Relaxed crystal structures

Al2VO5 (Pnnm), relaxed in r2SCAN:
{"group": "Pnnm", "cell": {"a": 7.74, "b": 8.244, "c": 5.767}, "sites": [["Al", "4e", 0, 0, 0.2499], ["Al", "4g", 0.37, 0.1375, 0.5], ["V", "4g", 0.2331, 0.2387, 0], ["O", "4g", 0.4432, 0.3566, 0.5], ["O", "4g", 0.4262, 0.3646, 0], ["O", "4g", 0.0989, 0.4069, 0], ["O", "8h", 0.2274, 0.1146, 0.257]]}
